Relaxed point defects in Cu3TaSe4 (P-43m)

Each is one defect in a periodic cell, named by the atoms that it adds and removes. Nearby atoms may have rearranged, and its site needn't be the most stable one. Unless it was free, the lattice is the bulk crystal's, which may come from another functional.

Ta in place of one Se atom (Cu18Se23Ta7, charge +4, atomic moments summing to 0.7 μB), relaxed in r2SCAN:
48
Lattice="-5.6672 -5.6672 5.6672 -5.6672 5.6672 5.6672 -5.6672 0 -11.3344" pbc="T T T"
Se -9.88 -1.416 -7.102
Se -7.113 1.388 -7.057
Cu -8.193 -2.517 -5.813
Cu -8.462 2.876 -5.59
Ta -11.061 -5.413 -5.191
Se -9.866 1.419 -4.231
Se -12.587 -1.55 -4.146
Se -7.058 -1.382 -4.125
Cu -11.13 -3.568 -3.149
Ta -8.547 -2.88 -2.888
Ta -14.121 2.855 -2.851
Cu -11.303 2.868 -2.925
Cu -13.985 0.038 -2.839
Cu -2.886 -0.032 -2.777
Ta -8.518 2.896 -2.797
Ta -14.13 -2.772 -2.732
Cu -8.516 0.003 -2.732
Se -9.942 -1.557 -1.467
Se -4.305 -1.464 -1.407
Se -12.67 1.51 -1.428
Se -7.103 1.5 -1.387
Se -10.015 4.281 -1.433
Se -15.567 -1.248 -1.302
Cu -8.495 -2.872 0
Cu -8.54 2.886 0.018
Se -1.432 -1.355 1.307
Se -7.053 -1.498 1.441
Se -9.89 1.398 1.429
Se -9.904 -4.202 1.516
Se -12.879 -1.251 1.485
Se -4.278 1.568 1.511
Se -7.107 4.301 1.455
Cu -14.891 0.2 2.47
Cu -5.595 -2.868 2.833
Cu -8.441 -0.018 2.832
Cu -2.901 0.076 2.835
Ta -8.503 2.833 2.837
Ta -8.425 -2.865 2.906
Cu -11.328 -2.751 2.886
Cu -11.361 2.743 2.851
Cu -5.675 2.965 2.905
Se -12.884 1.355 4.157
Se -9.822 -1.428 4.277
Se -7.048 1.452 4.255
Se -6.927 -4.295 4.409
Cu -8.57 2.768 5.609
Cu -8.453 -2.798 5.765
Se -9.835 1.379 7.123

Ta in place of one Se atom (Cu18Se23Ta7, charge -2, atomic moments summing to 0.7 μB), relaxed in r2SCAN:
48
Lattice="-5.6672 -5.6672 5.6672 -5.6672 5.6672 5.6672 -5.6672 0 -11.3344" pbc="T T T"
Se -7.008 -1.331 -9.922
Ta -8.467 -2.756 -8.53
Se -7.141 1.449 -7.092
Cu -8.614 -2.895 -5.686
Cu -8.535 2.835 -5.635
Ta -10.128 -4.559 -4.484
Se -7.101 -1.461 -4.289
Se -9.91 1.375 -4.239
Ta -8.681 -3.065 -3.022
Cu -11.361 -2.953 -2.927
Cu -5.743 -2.839 -2.819
Cu -8.501 -0.122 -2.834
Cu -2.836 0.002 -2.817
Ta -8.48 2.746 -2.8
Cu -11.32 2.795 -2.847
Cu -5.65 2.758 -2.801
Se -9.964 -1.476 -1.443
Se -4.279 -1.41 -1.436
Se -15.608 -1.338 -1.372
Se -7.076 1.327 -1.393
Se -12.795 1.451 -1.433
Se -9.899 4.163 -1.408
Cu -8.486 -2.835 -0.073
Cu -8.498 2.757 0.018
Se -9.886 -4.249 1.416
Se -7.102 -1.425 1.397
Se -4.288 1.492 1.434
Se -7.118 4.239 1.411
Se -12.759 -1.483 1.467
Se -9.938 1.408 1.451
Ta -8.477 -2.842 2.821
Cu -5.658 -2.81 2.804
Cu -14.222 -0.062 2.813
Cu -8.49 0.001 2.838
Cu -2.865 0.054 2.801
Ta -8.534 2.837 2.838
Cu -5.698 2.893 2.862
Se -9.912 -1.435 4.227
Se -4.248 -1.402 4.215
Se -12.751 1.364 4.248
Se -7.053 -4.238 4.268
Se -7.097 1.454 4.266
Cu -8.509 -2.819 5.663
Cu -8.472 2.937 5.652
Se -9.886 1.498 7.043
Se -7.101 -1.426 7.095
Ta -8.533 -2.766 8.531
Cu -8.517 0.052 8.466

Ta in place of one Se atom (Cu18Se23Ta7, charge -4, atomic moments summing to 0.6 μB), relaxed in r2SCAN:
48
Lattice="-5.6672 -5.6672 5.6672 -5.6672 5.6672 5.6672 -5.6672 0 -11.3344" pbc="T T T"
Se -6.977 -1.269 -9.935
Ta -8.439 -2.755 -8.538
Se -7.138 1.459 -7.1
Cu -8.71 -2.936 -5.725
Cu -8.557 2.836 -5.636
Ta -10.207 -4.605 -4.523
Se -7.145 -1.499 -4.301
Se -9.906 1.362 -4.244
Ta -8.74 -3.104 -3.06
Cu -11.409 -2.942 -3.013
Cu -11.305 2.805 -2.88
Ta -14.213 -2.753 -2.777
Cu -5.754 -2.829 -2.813
Cu -8.509 -0.144 -2.817
Cu -2.817 0.001 -2.784
Ta -8.464 2.733 -2.804
Cu -5.639 2.762 -2.788
Se -9.984 -1.513 -1.452
Se -4.261 -1.406 -1.4
Se -7.056 1.311 -1.376
Se -12.783 1.456 -1.442
Se -9.886 4.158 -1.402
Se -15.62 -1.275 -1.328
Cu -8.486 -2.842 -0.071
Cu -8.464 2.772 0.027
Se -9.867 -4.267 1.44
Se -12.732 -1.5 1.449
Se -7.101 -1.408 1.392
Se -4.275 1.495 1.433
Se -7.083 4.257 1.441
Se -9.935 1.408 1.452
Cu -14.246 -0.088 2.749
Ta -8.459 -2.845 2.845
Cu -5.646 -2.81 2.805
Cu -8.491 0.004 2.84
Cu -2.835 0.058 2.785
Ta -8.534 2.835 2.839
Cu -5.683 2.886 2.892
Se -9.9 -1.422 4.245
Se -4.248 -1.346 4.186
Se -12.779 1.358 4.219
Se -7.012 -4.242 4.304
Se -7.074 1.441 4.274
Cu -8.48 -2.826 5.684
Cu -8.434 2.91 5.669
Se -7.139 -1.346 7.096
Se -9.892 1.496 7.052
Cu -8.544 0.062 8.501

Ta in place of one Cu atom (Cu17Se24Ta7, charge +2), loosely relaxed in r2SCAN:
48
Lattice="-5.6672 -5.6672 5.6672 -5.6672 5.6672 5.6672 -5.6672 0 -11.3344" pbc="T T T"
Se -7.087 1.363 -7.033
Cu -8.49 -2.768 -5.678
Cu -8.497 2.908 -5.66
Se -9.924 -4.283 -4.294
Se -9.9 1.445 -4.272
Se -7.054 -1.427 -4.246
Se -4.258 1.409 -4.237
Cu -8.479 0.011 -2.898
Ta -11.331 -2.819 -2.819
Ta -8.436 -2.825 -2.827
Cu -14.173 0 -2.762
Cu -2.832 -0.011 -2.821
Cu -11.324 2.841 -2.822
Ta -8.496 2.841 -2.827
Se -9.907 -1.35 -1.352
Se -4.24 -1.43 -1.405
Se -12.752 1.436 -1.39
Se -7.093 1.41 -1.434
Se -9.911 4.237 -1.4
Cu -8.502 -2.888 0.01
Cu -8.5 2.814 0.007
Se -12.754 -1.383 1.445
Se -7.1 -1.439 1.406
Se -9.915 1.407 1.426
Se -4.276 1.419 1.418
Se -7.094 4.24 1.411
Cu -11.332 -2.831 2.842
Ta -8.499 -2.841 2.837
Cu -5.666 -2.844 2.812
Cu -8.499 -0.01 2.847
Cu -2.827 -0.006 2.757
Cu -11.297 2.83 2.841
Ta -8.498 2.826 2.834
Cu -5.697 2.831 2.822
Ta -2.897 2.831 2.835
Cu -14.167 0.009 2.894
Se -7.079 -4.253 4.248
Se -4.24 -1.398 4.21
Se -7.081 1.412 4.246
Se -4.281 4.241 4.245
Se -9.902 -1.441 4.27
Se -12.728 1.429 4.255
Cu -8.515 -2.894 5.666
Cu -8.506 2.809 5.66
Se -7.08 -1.372 7.039
Se -9.896 1.393 7.103
Se -7.074 4.224 7.065
Ta -8.489 2.828 8.49

Ta in place of one Cu atom (Cu17Se24Ta7, charge +1, atomic moments summing to 0.7 μB), loosely relaxed in r2SCAN:
48
Lattice="-5.6672 -5.6672 5.6672 -5.6672 5.6672 5.6672 -5.6672 0 -11.3344" pbc="T T T"
Se -7.099 1.371 -7.035
Cu -8.481 -2.783 -5.679
Cu -8.515 2.898 -5.655
Se -9.913 -4.285 -4.284
Se -7.05 -1.419 -4.257
Se -9.9 1.436 -4.26
Se -4.249 1.416 -4.241
Cu -8.46 0.016 -2.88
Ta -11.33 -2.816 -2.818
Ta -8.434 -2.826 -2.829
Cu -14.185 0.004 -2.776
Cu -2.833 -0.007 -2.823
Cu -11.327 2.836 -2.824
Ta -8.495 2.842 -2.831
Se -4.237 -1.428 -1.408
Se -12.753 1.43 -1.399
Se -7.084 1.427 -1.426
Se -9.914 4.24 -1.41
Se -9.882 -1.361 -1.35
Cu -8.468 -2.882 0.019
Cu -8.508 2.825 0.002
Se -12.753 -1.395 1.432
Se -7.087 -1.429 1.421
Se -9.911 1.411 1.422
Se -4.282 1.409 1.412
Se -7.098 4.243 1.412
Cu -11.329 -2.83 2.833
Ta -8.497 -2.837 2.836
Cu -5.668 -2.847 2.819
Cu -8.501 -0.007 2.846
Cu -2.848 -0.015 2.778
Cu -11.292 2.835 2.835
Ta -8.498 2.829 2.833
Cu -5.703 2.828 2.819
Ta -2.898 2.826 2.832
Cu -14.146 -0.001 2.889
Se -7.083 -4.253 4.248
Se -4.247 -1.414 4.226
Se -7.088 1.415 4.247
Se -4.288 4.244 4.247
Se -9.909 -1.437 4.259
Se -12.713 1.424 4.255
Cu -8.528 -2.889 5.658
Cu -8.508 2.813 5.663
Se -7.096 -1.379 7.039
Se -9.906 1.401 7.099
Se -7.083 4.227 7.074
Ta -8.495 2.826 8.496
